Relaxed structures from a DFT study of HCHO adsorbed on bare C54-TiSi2(001)

They can include metastable forms and reference structures, such as a clean host or a free molecule. Learned potentials proposed many of the starting structures, and made any amorphous part.

A slab (1 C, 2 H, 1 O, 64 Si and 32 Ti atoms), relaxed in r2SCAN+rVV10 with the first 48 atoms held:
100
Lattice="12.5473 0 0 -1.763 12.492 0 0 0 23" pbc="T T F"
Si 4.962 0.254 5
Ti 2.242 0.781 5
Si 12.07 1.307 5
Si 9.447 1.816 5
Ti 6.727 2.342 5
Si 4.008 2.869 5
Si 1.384 3.377 5
Ti 11.212 3.904 5
Si 8.493 4.43 5
Si 5.869 4.939 5
Ti 3.15 5.465 5
Si 0.43 5.992 5
Si 10.354 6.5 5
Ti 7.635 7.027 5
Si 4.915 7.553 5
Si 2.292 8.062 5
Ti -0.428 8.588 5
Si 9.4 9.115 5
Si 6.776 9.623 5
Ti 4.057 10.15 5
Si 1.337 10.676 5
Si -1.286 11.184 5
Ti 8.542 11.711 5
Si 5.822 12.238 5
Ti 0 0 7.127
Si 9.828 0.527 7.127
Si 7.204 1.035 7.127
Ti 4.485 1.562 7.127
Si 1.765 2.088 7.127
Si 11.689 2.596 7.127
Ti 8.97 3.123 7.127
Si 6.25 3.65 7.127
Si 3.627 4.158 7.127
Ti 0.907 4.684 7.127
Si 10.735 5.211 7.127
Si 8.112 5.719 7.127
Ti 5.392 6.246 7.127
Si 2.673 6.773 7.127
Si 0.049 7.281 7.127
Ti 9.877 7.808 7.127
Si 7.157 8.334 7.127
Si 4.534 8.842 7.127
Ti 1.815 9.369 7.127
Si -0.905 9.896 7.127
Si 9.019 10.404 7.127
Ti 6.299 10.931 7.127
Si 3.58 11.457 7.127
Si 0.956 11.965 7.127
Si 3.562 0.539 9.247
Si 0.886 8.331 9.246
Ti 8.089 9.366 9.243
Si 2.743 10.416 9.249
Ti 4.525 12.477 9.229
Si 0.906 1.05 9.263
Si 8.064 2.063 9.267
Si 5.43 2.532 9.312
Si -0.06 3.714 9.268
Si 9.861 4.2 9.264
Ti 7.178 4.684 9.326
Si 4.481 5.182 9.274
Si 1.842 5.707 9.259
Ti 11.663 6.248 9.253
Si 8.928 6.818 9.294
Si 6.314 7.306 9.266
Ti 3.604 7.806 9.328
Si 10.813 8.8 9.291
Si 5.369 9.927 9.293
Ti 0.024 10.934 9.341
Si 9.869 11.411 9.256
Si 7.247 11.912 9.297
Ti 10.762 1.555 9.351
Ti 2.679 3.132 9.381
Ti 0.311 2.353 11.319
Ti 1.426 7.048 11.349
Si 11.299 0.021 11.386
Ti 8.582 0.742 11.393
Si 5.841 1.131 11.431
Si 10.198 3.09 11.393
Si 7.678 3.194 11.384
Ti 5.01 3.863 11.45
Ti 9.359 5.519 11.405
Si 6.619 6.152 11.385
Si 4.06 6.284 11.39
Si 11.249 7.447 11.442
Ti 5.787 8.617 11.403
Si 3.1 9.287 11.37
Si 0.564 9.472 11.368
Ti 10.398 10.094 11.399
Si 4.955 11.262 11.425
Ti 2.23 11.735 11.353
Si -0.472 12.465 11.431
Si 3.288 1.751 11.468
Si -0.398 5.038 11.461
Si 8.501 8.171 11.452
Si 7.67 10.556 11.463
Si 2.051 4.511 11.554
O 3.701 2.828 12.86
C 2.593 3.69 13.238
H 1.831 3.078 13.747
H 2.965 4.423 13.959

A slab (1 C, 2 H, 1 O, 64 Si and 32 Ti atoms), relaxed in r2SCAN+rVV10 with the first 48 atoms held:
100
Lattice="12.5473 0 0 -1.763 12.492 0 0 0 23" pbc="T T F"
Si 4.962 0.254 5
Ti 2.242 0.781 5
Si 12.07 1.307 5
Si 9.447 1.816 5
Ti 6.727 2.342 5
Si 4.008 2.869 5
Si 1.384 3.377 5
Ti 11.212 3.904 5
Si 8.493 4.43 5
Si 5.869 4.939 5
Ti 3.15 5.465 5
Si 0.43 5.992 5
Si 10.354 6.5 5
Ti 7.635 7.027 5
Si 4.915 7.553 5
Si 2.292 8.062 5
Ti -0.428 8.588 5
Si 9.4 9.115 5
Si 6.776 9.623 5
Ti 4.057 10.15 5
Si 1.337 10.676 5
Si -1.286 11.184 5
Ti 8.542 11.711 5
Si 5.822 12.238 5
Ti 0 0 7.127
Si 9.828 0.527 7.127
Si 7.204 1.035 7.127
Ti 4.485 1.562 7.127
Si 1.765 2.088 7.127
Si 11.689 2.596 7.127
Ti 8.97 3.123 7.127
Si 6.25 3.65 7.127
Si 3.627 4.158 7.127
Ti 0.907 4.684 7.127
Si 10.735 5.211 7.127
Si 8.112 5.719 7.127
Ti 5.392 6.246 7.127
Si 2.673 6.773 7.127
Si 0.049 7.281 7.127
Ti 9.877 7.808 7.127
Si 7.157 8.334 7.127
Si 4.534 8.842 7.127
Ti 1.815 9.369 7.127
Si -0.905 9.896 7.127
Si 9.019 10.404 7.127
Ti 6.299 10.931 7.127
Si 3.58 11.457 7.127
Si 0.956 11.965 7.127
Ti 6.28 0.003 9.239
Ti 2.706 3.114 9.239
Ti 8.073 9.383 9.24
Si 2.714 10.435 9.243
Si 3.542 0.56 9.292
Si 0.926 1.051 9.26
Ti 10.756 1.563 9.329
Si 8.06 2.054 9.257
Si 5.432 2.546 9.284
Si -0.027 3.662 9.266
Si 9.884 4.173 9.259
Ti 7.181 4.69 9.347
Si 4.455 5.201 9.294
Si 1.855 5.685 9.333
Ti 11.648 6.245 9.3
Si 8.934 6.836 9.28
Si 6.315 7.302 9.276
Si 0.893 8.316 9.28
Si 10.813 8.836 9.269
Si 5.352 9.944 9.285
Ti 0.024 10.935 9.302
Si 9.857 11.438 9.257
Si 7.246 11.93 9.288
Ti 3.611 7.784 9.41
Si 3.12 9.356 11.332
Si 11.291 0.101 11.368
Ti 8.591 0.745 11.397
Si 3.147 1.891 11.433
Ti 0.421 2.348 11.396
Si 10.242 3.066 11.392
Si 7.704 3.175 11.379
Ti 5.011 3.85 11.382
Si 2.351 4.32 11.437
Si -0.318 4.843 11.38
Ti 9.348 5.509 11.361
Si 6.65 6.171 11.426
Si 11.086 7.626 11.375
Si 8.498 8.174 11.447
Ti 5.824 8.669 11.385
Si 0.544 9.517 11.382
Ti 10.382 10.151 11.406
Ti 2.198 11.736 11.409
Si -0.471 12.376 11.369
Si 5.83 1.183 11.454
Si 7.695 10.581 11.451
Si 4.953 11.306 11.452
Si 4.204 6.35 11.64
Ti 1.322 7.01 11.557
O 2.133 6.979 13.215
C 3.517 6.802 13.408
H 3.956 7.727 13.822
H 3.702 5.997 14.133

A slab (1 C, 2 H, 1 O, 64 Si and 32 Ti atoms), relaxed in r2SCAN+rVV10 with the first 48 atoms held:
100
Lattice="12.5473 0 0 -1.763 12.492 0 0 0 23" pbc="T T F"
Si 4.962 0.254 5
Ti 2.242 0.781 5
Si 12.07 1.307 5
Si 9.447 1.816 5
Ti 6.727 2.342 5
Si 4.008 2.869 5
Si 1.384 3.377 5
Ti 11.212 3.904 5
Si 8.493 4.43 5
Si 5.869 4.939 5
Ti 3.15 5.465 5
Si 0.43 5.992 5
Si 10.354 6.5 5
Ti 7.635 7.027 5
Si 4.915 7.553 5
Si 2.292 8.062 5
Ti -0.428 8.588 5
Si 9.4 9.115 5
Si 6.776 9.623 5
Ti 4.057 10.15 5
Si 1.337 10.676 5
Si -1.286 11.184 5
Ti 8.542 11.711 5
Si 5.822 12.238 5
Ti 0 0 7.127
Si 9.828 0.527 7.127
Si 7.204 1.035 7.127
Ti 4.485 1.562 7.127
Si 1.765 2.088 7.127
Si 11.689 2.596 7.127
Ti 8.97 3.123 7.127
Si 6.25 3.65 7.127
Si 3.627 4.158 7.127
Ti 0.907 4.684 7.127
Si 10.735 5.211 7.127
Si 8.112 5.719 7.127
Ti 5.392 6.246 7.127
Si 2.673 6.773 7.127
Si 0.049 7.281 7.127
Ti 9.877 7.808 7.127
Si 7.157 8.334 7.127
Si 4.534 8.842 7.127
Ti 1.815 9.369 7.127
Si -0.905 9.896 7.127
Si 9.019 10.404 7.127
Ti 6.299 10.931 7.127
Si 3.58 11.457 7.127
Si 0.956 11.965 7.127
Ti 2.68 3.131 9.243
Ti 8.091 9.364 9.24
Si 9.867 11.433 9.243
Si 3.55 0.586 9.283
Si 0.895 1.059 9.255
Si 8.034 2.061 9.308
Si 5.425 2.583 9.271
Si -0.052 3.701 9.286
Si 9.881 4.179 9.284
Ti 7.186 4.689 9.288
Si 4.467 5.189 9.256
Si 1.85 5.676 9.292
Ti -0.881 6.241 9.255
Si 8.927 6.816 9.28
Si 6.313 7.298 9.258
Ti 3.602 7.812 9.332
Si 0.908 8.289 9.262
Si 10.82 8.795 9.293
Si 5.367 9.91 9.272
Si 2.731 10.414 9.262
Ti 0.036 10.926 9.341
Si 7.236 11.932 9.312
Ti 4.491 12.487 9.285
Ti 10.748 1.58 9.414
Si 11.375 0.057 11.337
Si 5.775 1.376 11.378
Si 3.156 1.947 11.448
Ti 0.457 2.392 11.371
Si 7.764 3.326 11.368
Ti 5.006 3.898 11.405
Ti 9.333 5.515 11.393
Si 6.658 6.111 11.357
Si 4.117 6.332 11.367
Ti 1.414 6.966 11.401
Si 8.553 8.157 11.424
Ti 5.805 8.586 11.399
Si 3.07 9.303 11.401
Si 0.532 9.405 11.387
Ti 10.401 10.12 11.392
Si 7.693 10.574 11.447
Si 5.066 11.123 11.386
Ti 2.216 11.759 11.367
Si -0.415 12.447 11.388
Si 2.311 4.335 11.461
Si -0.524 5.013 11.476
Si 11.209 7.433 11.465
Ti 8.541 0.731 11.57
Si 10.346 3.105 11.639
O 9.232 1.246 13.209
C 10.164 2.284 13.408
H 11.104 1.866 13.809
H 9.785 3.001 14.149

A slab (1 C, 2 H, 1 O, 64 Si and 32 Ti atoms), relaxed in rev-vdW-DF2 with the first 48 atoms held:
100
Lattice="12.6175 0 0 -1.7729 12.5619 0 0 0 23.1288" pbc="T T F"
Si 4.99 0.255 5.028
Ti 2.255 0.785 5.028
Si 12.138 1.314 5.028
Si 9.5 1.826 5.028
Ti 6.765 2.355 5.028
Si 4.03 2.885 5.028
Si 1.392 3.396 5.028
Ti 11.275 3.926 5.028
Si 8.541 4.455 5.028
Si 5.902 4.967 5.028
Ti 3.168 5.496 5.028
Si 0.432 6.026 5.028
Si 10.412 6.536 5.028
Ti 7.678 7.066 5.028
Si 4.942 7.595 5.028
Si 2.305 8.107 5.028
Ti -0.43 8.636 5.028
Si 9.453 9.166 5.028
Si 6.814 9.677 5.028
Ti 4.08 10.207 5.028
Si 1.344 10.736 5.028
Si -1.293 11.247 5.028
Ti 8.59 11.777 5.028
Si 5.855 12.306 5.028
Ti 0 0 7.167
Si 9.883 0.53 7.167
Si 7.244 1.041 7.167
Ti 4.51 1.571 7.167
Si 1.775 2.1 7.167
Si 11.755 2.611 7.167
Ti 9.02 3.141 7.167
Si 6.285 3.67 7.167
Si 3.647 4.181 7.167
Ti 0.912 4.71 7.167
Si 10.795 5.24 7.167
Si 8.157 5.751 7.167
Ti 5.422 6.281 7.167
Si 2.688 6.811 7.167
Si 0.049 7.322 7.167
Ti 9.932 7.852 7.167
Si 7.197 8.381 7.167
Si 4.559 8.892 7.167
Ti 1.825 9.421 7.167
Si -0.91 9.951 7.167
Si 9.069 10.462 7.167
Ti 6.334 10.992 7.167
Si 3.6 11.521 7.167
Si 0.961 12.032 7.167
Si 3.563 0.578 9.342
Si 0.899 1.068 9.312
Si 8.092 2.091 9.299
Ti 2.7 3.134 9.294
Si -0.037 3.717 9.337
Si 9.939 4.197 9.324
Si 4.502 5.209 9.341
Si 1.864 5.697 9.342
Ti -0.883 6.285 9.298
Si 8.989 6.855 9.335
Si 6.342 7.334 9.309
Si 0.925 8.35 9.313
Si 10.879 8.849 9.337
Ti 8.135 9.425 9.302
Si 5.389 9.996 9.326
Si 2.726 10.491 9.312
Si 9.937 11.493 9.311
Si 7.274 11.996 9.335
Ti 4.532 12.558 9.287
Ti 10.803 1.58 9.402
Si 5.456 2.575 9.364
Ti 7.226 4.721 9.433
Ti 3.637 7.841 9.39
Ti 0.024 10.991 9.383
Si 11.337 0.061 11.448
Ti 8.614 0.779 11.429
Ti 0.373 2.391 11.442
Ti 9.476 5.551 11.443
Ti 1.456 7.025 11.444
Ti 5.805 8.669 11.419
Si 3.096 9.348 11.442
Si 0.537 9.482 11.448
Ti 10.442 10.158 11.442
Ti 2.223 11.821 11.443
Si -0.49 12.496 11.447
Si 5.925 1.2 11.493
Si 3.138 1.929 11.523
Si 10.219 3.059 11.488
Si 7.648 3.225 11.525
Ti 5.001 3.863 11.534
Si 2.277 4.363 11.509
Si -0.431 5.049 11.496
Si 4.246 6.388 11.469
Si 11.315 7.512 11.519
Si 8.529 8.164 11.497
Si 7.646 10.655 11.508
Si 5.014 11.335 11.501
Si 6.814 6.225 11.585
O 6.704 3.881 12.948
C 7.131 5.233 13.256
H 8.184 5.198 13.639
H 6.518 5.621 14.086

A slab (1 C, 2 H, 1 O, 64 Si and 32 Ti atoms), relaxed in vdW-DF2 with the first 48 atoms held:
100
Lattice="12.8861 0 0 -1.8106 12.8293 0 0 0 23.621" pbc="T T F"
Si 5.096 0.261 5.135
Ti 2.303 0.802 5.135
Si 12.396 1.342 5.135
Si 9.702 1.865 5.135
Ti 6.909 2.405 5.135
Si 4.116 2.946 5.135
Si 1.421 3.468 5.135
Ti 11.515 4.009 5.135
Si 8.722 4.55 5.135
Si 6.028 5.072 5.135
Ti 3.235 5.613 5.135
Si 0.442 6.154 5.135
Si 10.634 6.676 5.135
Ti 7.841 7.217 5.135
Si 5.048 7.757 5.135
Si 2.354 8.28 5.135
Ti -0.44 8.82 5.135
Si 9.654 9.361 5.135
Si 6.959 9.883 5.135
Ti 4.166 10.424 5.135
Si 1.373 10.964 5.135
Si -1.321 11.486 5.135
Ti 8.773 12.027 5.135
Si 5.979 12.568 5.135
Ti 0 0 7.319
Si 10.093 0.541 7.319
Si 7.399 1.063 7.319
Ti 4.606 1.604 7.319
Si 1.813 2.144 7.319
Si 12.005 2.666 7.319
Ti 9.212 3.207 7.319
Si 6.419 3.749 7.319
Si 3.725 4.27 7.319
Ti 0.931 4.811 7.319
Si 11.025 5.352 7.319
Si 8.331 5.873 7.319
Ti 5.538 6.415 7.319
Si 2.745 6.956 7.319
Si 0.05 7.478 7.319
Ti 10.144 8.019 7.319
Si 7.35 8.559 7.319
Si 4.656 9.081 7.319
Ti 1.864 9.622 7.319
Si -0.929 10.163 7.319
Si 9.262 10.685 7.319
Ti 6.469 11.226 7.319
Si 3.677 11.766 7.319
Si 0.982 12.288 7.319
Si 0.852 1.118 9.441
Si 10.965 9.155 9.444
Si 3.823 0.502 9.463
Si 8.219 2.138 9.536
Si 5.574 2.634 9.505
Si -0.024 3.847 9.474
Si 10.185 4.252 9.519
Si 4.62 5.295 9.5
Si 1.905 5.8 9.501
Si 9.183 7.025 9.528
Si 6.495 7.434 9.466
Si 1.015 8.53 9.491
Ti 8.286 9.606 9.528
Si 5.526 10.191 9.498
Ti -0.019 11.265 9.545
Si 10.082 11.819 9.489
Si 7.463 12.29 9.46
Ti 11.065 1.641 9.578
Ti 2.775 3.161 9.554
Ti 7.426 4.819 9.605
Ti 11.955 6.487 9.579
Ti 3.706 7.979 9.578
Si 2.756 10.65 9.566
Ti 4.685 12.793 9.572
Si -0.435 9.068 11.384
Si 2.092 0.448 11.458
Ti 8.985 0.77 11.58
Ti 0.483 2.525 11.602
Ti 5.119 3.882 11.635
Ti 9.733 5.68 11.568
Ti 1.54 7.204 11.645
Ti 5.807 8.681 11.556
Ti 10.224 10.426 11.593
Ti 2.588 12.177 11.633
Si 12.416 0.123 11.746
Si 10.626 3.141 11.749
Si 2.296 4.656 11.715
Si -0.263 5.002 11.664
Si 4.367 6.391 11.664
Si 8.167 3.321 11.785
Si 8.528 8.148 11.844
Si 3.02 9.563 11.771
Si 5.155 11.135 11.768
Si 6.919 6.253 11.908
Si 7.709 10.344 12.204
Si 6.562 0.546 12.3
Si 3.043 2.508 12.462
Si 11.861 7.026 12.577
O 6.838 3.723 12.986
C 6.975 5.128 13.54
H 7.899 5.161 14.127
H 6.131 5.275 14.216

A slab (1 C, 2 H, 1 O, 64 Si and 32 Ti atoms), relaxed in optB88-vdW with the first 48 atoms held:
100
Lattice="12.6778 0 0 -1.7814 12.6219 0 0 0 23.2392" pbc="T T F"
Si 5.014 0.257 5.052
Ti 2.265 0.789 5.052
Si 12.195 1.321 5.052
Si 9.545 1.835 5.052
Ti 6.797 2.366 5.052
Si 4.05 2.899 5.052
Si 1.398 3.412 5.052
Ti 11.329 3.945 5.052
Si 8.581 4.476 5.052
Si 5.93 4.99 5.052
Ti 3.183 5.522 5.052
Si 0.434 6.054 5.052
Si 10.462 6.568 5.052
Ti 7.714 7.1 5.052
Si 4.966 7.632 5.052
Si 2.316 8.146 5.052
Ti -0.433 8.677 5.052
Si 9.498 9.21 5.052
Si 6.847 9.723 5.052
Ti 4.099 10.256 5.052
Si 1.351 10.787 5.052
Si -1.299 11.3 5.052
Ti 8.631 11.833 5.052
Si 5.883 12.365 5.052
Ti 0 0 7.201
Si 9.93 0.532 7.201
Si 7.279 1.046 7.201
Ti 4.532 1.578 7.201
Si 1.783 2.11 7.201
Si 11.811 2.623 7.201
Ti 9.063 3.156 7.201
Si 6.315 3.688 7.201
Si 3.665 4.201 7.201
Ti 0.916 4.733 7.201
Si 10.847 5.265 7.201
Si 8.196 5.779 7.201
Ti 5.448 6.311 7.201
Si 2.701 6.843 7.201
Si 0.049 7.357 7.201
Ti 9.98 7.889 7.201
Si 7.231 8.421 7.201
Si 4.581 8.934 7.201
Ti 1.834 9.466 7.201
Si -0.914 9.999 7.201
Si 9.113 10.512 7.201
Ti 6.364 11.045 7.201
Si 3.617 11.576 7.201
Si 0.966 12.089 7.201
Si 8.126 2.11 9.339
Ti 2.712 3.151 9.328
Ti -0.89 6.312 9.33
Si 0.938 8.39 9.35
Ti 8.172 9.47 9.339
Ti 4.555 12.617 9.322
Si 3.579 0.591 9.384
Si 0.893 1.072 9.351
Si 5.486 2.581 9.412
Si -0.043 3.747 9.373
Si 9.983 4.222 9.364
Si 4.527 5.225 9.38
Si 1.877 5.712 9.378
Si 9.027 6.895 9.372
Si 6.373 7.362 9.35
Ti 3.656 7.879 9.445
Si 10.93 8.881 9.378
Si 5.411 10.053 9.366
Si 2.734 10.548 9.353
Ti 0.022 11.044 9.429
Si 9.988 11.541 9.354
Si 7.31 12.045 9.379
Ti 10.851 1.587 9.463
Ti 7.261 4.75 9.483
Ti 5.803 8.706 11.447
Si 11.418 0.024 11.506
Ti 8.673 0.792 11.46
Ti 0.342 2.405 11.466
Si 10.237 3.107 11.546
Ti 9.549 5.607 11.465
Si 4.303 6.391 11.509
Ti 1.503 7.059 11.467
Si 3.075 9.424 11.498
Si 0.524 9.493 11.495
Ti 10.492 10.181 11.476
Ti 2.228 11.896 11.477
Si -0.483 12.588 11.498
Si 5.975 1.171 11.559
Si 3.093 1.986 11.607
Si 7.679 3.246 11.59
Ti 5 3.861 11.576
Si 2.266 4.364 11.57
Si -0.399 5.098 11.56
Si 11.457 7.479 11.616
Si 8.539 8.225 11.563
Si 7.664 10.684 11.572
Si 5.053 11.401 11.56
Si 6.86 6.276 11.676
O 6.695 3.893 12.987
C 7.073 5.256 13.348
H 8.092 5.235 13.788
H 6.389 5.604 14.133

A slab (1 C, 2 H, 1 O, 64 Si and 32 Ti atoms), relaxed in RPBE with the first 48 atoms held:
100
Lattice="12.7079 0 0 -1.7856 12.6519 0 0 0 23.2944" pbc="T T F"
Si 5.026 0.257 5.064
Ti 2.271 0.791 5.064
Si 12.225 1.324 5.064
Si 9.568 1.839 5.064
Ti 6.813 2.372 5.064
Si 4.059 2.906 5.064
Si 1.402 3.42 5.064
Ti 11.355 3.954 5.064
Si 8.602 4.487 5.064
Si 5.944 5.002 5.064
Ti 3.19 5.535 5.064
Si 0.435 6.069 5.064
Si 10.486 6.583 5.064
Ti 7.733 7.117 5.064
Si 4.978 7.65 5.064
Si 2.321 8.165 5.064
Ti -0.433 8.698 5.064
Si 9.52 9.232 5.064
Si 6.863 9.746 5.064
Ti 4.109 10.28 5.064
Si 1.354 10.813 5.064
Si -1.302 11.327 5.064
Ti 8.651 11.861 5.064
Si 5.896 12.395 5.064
Ti 0 0 7.218
Si 9.954 0.534 7.218
Si 7.296 1.048 7.218
Ti 4.542 1.582 7.218
Si 1.788 2.115 7.218
Si 11.839 2.629 7.218
Ti 9.085 3.163 7.218
Si 6.33 3.697 7.218
Si 3.673 4.211 7.218
Ti 0.919 4.744 7.218
Si 10.872 5.278 7.218
Si 8.216 5.792 7.218
Ti 5.461 6.326 7.218
Si 2.707 6.86 7.218
Si 0.05 7.374 7.218
Ti 10.003 7.908 7.218
Si 7.249 8.441 7.218
Si 4.592 8.955 7.218
Ti 1.838 9.489 7.218
Si -0.917 10.023 7.218
Si 9.134 10.537 7.218
Ti 6.38 11.071 7.218
Si 3.626 11.604 7.218
Si 0.968 12.118 7.218
Ti 6.349 0 9.353
Si 3.583 0.582 9.414
Si 0.911 1.076 9.376
Si 8.134 2.126 9.371
Si 5.493 2.6 9.431
Ti 2.72 3.156 9.356
Si -0.038 3.736 9.405
Si 10.021 4.218 9.377
Si 4.528 5.243 9.402
Si 1.881 5.738 9.411
Ti -0.888 6.325 9.365
Si 9.059 6.88 9.383
Si 6.392 7.371 9.39
Si 0.93 8.411 9.378
Si 10.963 8.914 9.399
Ti 8.191 9.495 9.402
Si 5.423 10.071 9.393
Si 2.746 10.57 9.378
Ti 0.019 11.069 9.447
Si 9.999 11.583 9.378
Si 7.324 12.105 9.388
Ti 10.881 1.588 9.467
Ti 7.277 4.758 9.516
Ti 3.665 7.902 9.454
Si 11.42 0.057 11.528
Ti 8.645 0.803 11.505
Ti 0.378 2.401 11.527
Si 10.268 3.067 11.545
Ti 9.6 5.576 11.503
Si 4.289 6.437 11.528
Ti 1.467 7.08 11.529
Si 8.677 8.106 11.531
Ti 5.876 8.735 11.49
Si 3.126 9.423 11.513
Si 0.54 9.549 11.521
Ti 10.511 10.234 11.515
Si 7.632 10.864 11.545
Ti 2.243 11.907 11.536
Si -0.482 12.59 11.52
Si 5.939 1.221 11.558
Si 3.142 1.935 11.6
Si 7.665 3.266 11.631
Ti 4.993 3.884 11.622
Si 2.27 4.391 11.583
Si -0.384 5.075 11.561
Si 11.397 7.595 11.581
Si 5.029 11.403 11.58
Si 6.879 6.27 11.729
O 6.69 3.89 13.078
C 7.037 5.263 13.434
H 8.034 5.269 13.921
H 6.31 5.62 14.181

The free adsorbate (1 C, 2 H and 1 O atoms), relaxed in optB88-vdW:
4
pbc="F F F"
C -0.006 0.001 0.001
O 1.155 -0.256 -0.198
H -0.776 -0.795 0.116
H -0.373 1.05 0.081

A slab (64 Si and 32 Ti atoms), relaxed in vdW-DF2 with the first 48 atoms held:
96
Lattice="12.8861 0 0 -1.8106 12.8293 0 0 0 23.621" pbc="T T F"
Si 5.096 0.261 5.135
Ti 2.303 0.802 5.135
Si 12.396 1.342 5.135
Si 9.702 1.865 5.135
Ti 6.909 2.405 5.135
Si 4.116 2.946 5.135
Si 1.421 3.468 5.135
Ti 11.515 4.009 5.135
Si 8.722 4.55 5.135
Si 6.028 5.072 5.135
Ti 3.235 5.613 5.135
Si 0.442 6.154 5.135
Si 10.634 6.676 5.135
Ti 7.841 7.217 5.135
Si 5.048 7.757 5.135
Si 2.354 8.28 5.135
Ti -0.44 8.82 5.135
Si 9.654 9.361 5.135
Si 6.959 9.883 5.135
Ti 4.166 10.424 5.135
Si 1.373 10.964 5.135
Si -1.321 11.486 5.135
Ti 8.773 12.027 5.135
Si 5.979 12.568 5.135
Ti 0 0 7.319
Si 10.093 0.541 7.319
Si 7.399 1.063 7.319
Ti 4.606 1.604 7.319
Si 1.813 2.144 7.319
Si 12.005 2.666 7.319
Ti 9.212 3.207 7.319
Si 6.419 3.749 7.319
Si 3.725 4.27 7.319
Ti 0.931 4.811 7.319
Si 11.025 5.352 7.319
Si 8.331 5.873 7.319
Ti 5.538 6.415 7.319
Si 2.745 6.956 7.319
Si 0.05 7.478 7.319
Ti 10.144 8.019 7.319
Si 7.35 8.559 7.319
Si 4.656 9.081 7.319
Ti 1.864 9.622 7.319
Si -0.929 10.163 7.319
Si 9.262 10.685 7.319
Ti 6.469 11.226 7.319
Si 3.677 11.766 7.319
Si 0.982 12.288 7.319
Si 7.447 12.237 9.397
Si 3.839 0.49 9.481
Si 0.85 1.115 9.462
Si 8.42 2.023 9.459
Si 5.47 2.641 9.491
Si -0.107 3.835 9.527
Si 4.601 5.349 9.489
Si 1.884 5.81 9.492
Si 6.509 7.39 9.49
Si 1 8.549 9.489
Si 10.957 9.163 9.48
Ti 8.295 9.619 9.539
Si 5.526 10.167 9.471
Si 2.785 10.654 9.544
Ti 0.028 11.242 9.513
Si 10.15 11.856 9.539
Ti 6.5 0.001 9.598
Ti 11.048 1.651 9.562
Ti 2.788 3.18 9.566
Si 10.168 4.238 9.572
Ti 7.415 4.763 9.557
Ti 11.955 6.471 9.602
Si 9.2 7.023 9.562
Ti 3.694 8.002 9.575
Si 2.192 0.494 11.387
Si 7.05 2.392 11.425
Si -0.387 9.189 11.4
Ti 5.825 8.685 11.543
Ti 9.103 0.499 11.594
Ti 0.493 2.484 11.629
Ti 5.027 3.962 11.596
Ti 1.476 7.196 11.614
Ti 10.204 10.501 11.629
Si 11.894 0.324 11.739
Si 2.185 4.663 11.686
Ti 9.748 5.716 11.681
Si 6.859 6.228 11.656
Si 4.317 6.438 11.682
Si 2.97 9.551 11.737
Si 5.296 11.191 11.658
Ti 2.622 12.124 11.653
Si 9.623 3.07 11.752
Si -0.352 4.921 11.789
Si 8.585 8.164 11.83
Si 7.705 10.319 12.251
Si 2.999 2.556 12.498
Si 11.853 7.048 12.488
Si 6.595 0.4 12.72
